Relaxed point defects in AgGaTeS (Cc)

Each is one defect in a periodic cell, named by the atoms that it adds and removes. Nearby atoms may have rearranged, and its site needn't be the most stable one. Unless it was free, the lattice is the bulk crystal's, which may come from another functional.

One S vacancy (Ag16Ga16S15Te16), relaxed in r2SCAN+rVV10:
63
Lattice="-8.5185 -8.545 -0.0074 -8.5185 8.545 -0.0074 25.0919 0 -11.1174" pbc="T T T"
Ga 16.935 -3.527 -11.098
Ag 12.306 -3.055 -11.068
Ga 12.548 0.924 -11.081
Ag 16.515 1.292 -11.104
Ga 16.873 5.277 -11.108
Ag 17.017 -5.978 -10.232
Te 8.428 -0.974 -9.861
Te 16.969 -1.239 -9.817
Te 12.711 3.189 -9.79
Te 12.791 -5.459 -9.697
S 12.454 -0.909 -9.692
S 16.726 3.424 -9.711
S 12.503 7.631 -9.708
Ga 6.645 3.231 -8.519
Ag 10.326 -5.584 -8.371
Ag 14.601 -1.348 -8.364
Ga 10.562 -1.008 -8.374
Ga 10.621 7.563 -8.392
Ag 6.136 -1.269 -8.329
Ga 14.88 3.348 -8.325
Ag 10.548 2.942 -8.123
Te 6.4 -7.439 -7.005
Te 10.66 -3.188 -6.962
S 1.904 0.845 -6.986
S 6.237 5.053 -7.033
S 6.161 -3.371 -6.919
Te 2.092 -3.137 -6.92
S 10.403 0.801 -6.911
Te 6.395 1.128 -6.928
Ag 4.003 -7.255 -5.584
Ga 0.068 0.923 -5.578
Ag 3.961 1.221 -5.568
Ga 4.391 5.138 -5.624
Ga 4.31 -3.338 -5.527
Ag -0.335 -2.969 -5.531
Ag 8.266 -2.989 -5.538
Ga 8.562 0.907 -5.509
Te -4.07 -1.169 -4.255
Te 0.153 -5.41 -4.175
Te 0.133 3.125 -4.197
S 4.185 3.326 -4.166
Te 4.368 -1.13 -4.106
S -0.069 -0.884 -4.139
S -4.338 3.366 -4.141
S -0.089 7.631 -4.107
Ag -2.236 -5.604 -2.772
Ag -6.428 -1.211 -2.818
Ga -1.927 -0.917 -2.754
Ga 2.335 3.329 -2.785
Ag -2.246 2.884 -2.742
Ga -6.187 3.342 -2.746
Ga -1.93 7.549 -2.719
Ag 1.989 -1.115 -2.631
S -6.363 -3.347 -1.46
Te -10.39 -3.222 -1.375
Te -1.873 -3.163 -1.43
Te -6.129 1.14 -1.352
S -6.358 5.197 -1.367
S -1.995 0.842 -1.292
S -10.693 0.852 -1.348
Te -6.37 -7.264 -1.141
Ag -4.295 -2.936 -0.079
Ga -3.883 0.922 -0.005

One Te vacancy (Ag16Ga16S16Te15), relaxed in r2SCAN+rVV10:
63
Lattice="-8.5185 -8.545 -0.0074 -8.5185 8.545 -0.0074 25.0919 0 -11.1174" pbc="T T T"
Ag 16.553 -7.264 -11.102
Ga 16.812 -3.411 -11.05
Ag 20.77 -2.964 -11.079
Ga 12.616 0.896 -11.087
Ga 21.142 0.945 -11.066
Ag 16.551 1.281 -11.111
Ga 16.844 5.259 -11.088
Ag 12.263 -3.072 -11.033
Te 16.899 -1.16 -9.731
S 12.425 -0.923 -9.658
Te 12.691 3.125 -9.738
S 16.733 3.391 -9.704
Te 12.756 -5.477 -9.6
Te 8.355 -1.091 -9.641
S 8.131 3.303 -9.606
S 12.414 7.672 -9.64
Ag 5.929 -1.443 -8.364
Ag 10.298 2.939 -8.353
Ag 10.286 -5.66 -8.317
Ag 14.537 -1.413 -8.281
Ga 10.585 -0.97 -8.263
Ga 14.882 3.274 -8.316
Ga 10.53 7.617 -8.264
Ga 6.393 3.006 -8.032
Te 2.128 -3.18 -6.967
Te 6.387 -7.475 -6.938
S 6.217 -3.451 -6.882
Te 10.669 -3.196 -6.94
S 10.367 0.878 -6.884
S 6.175 5.032 -6.874
S 1.992 0.848 -6.849
Ag 5.981 0.96 -6.466
Ga 4.323 -3.255 -5.569
Ga 0.103 0.922 -5.565
Ga 8.45 0.96 -5.604
Ag 3.982 -7.188 -5.519
Ag -0.253 -2.98 -5.526
Ag 8.318 -3.002 -5.479
Ga 4.332 5.144 -5.493
Te 4.563 -0.834 -4.526
Te 0.057 -5.414 -4.153
Te -4.135 -1.138 -4.191
S 4.134 3.25 -4.23
S 4.132 -5.061 -4.121
S -0.062 -0.894 -4.125
S 8.448 -0.864 -4.142
Te 0.105 3.105 -4.139
Ag 2.209 -1.24 -2.911
Ag -2.365 -5.591 -2.777
Ga -1.935 -0.958 -2.776
Ag -2.303 2.948 -2.758
Ga -6.241 3.344 -2.756
Ga 2.347 3.271 -2.794
Ga -1.951 7.596 -2.814
Ag -6.502 -1.348 -2.733
Te -6.144 -7.467 -1.381
Te -10.47 -3.157 -1.398
Te -1.92 -3.16 -1.382
S -10.638 0.854 -1.366
Te -6.134 1.127 -1.387
S -6.382 5.218 -1.383
S -6.415 -3.461 -1.338
S -2.116 0.861 -1.35
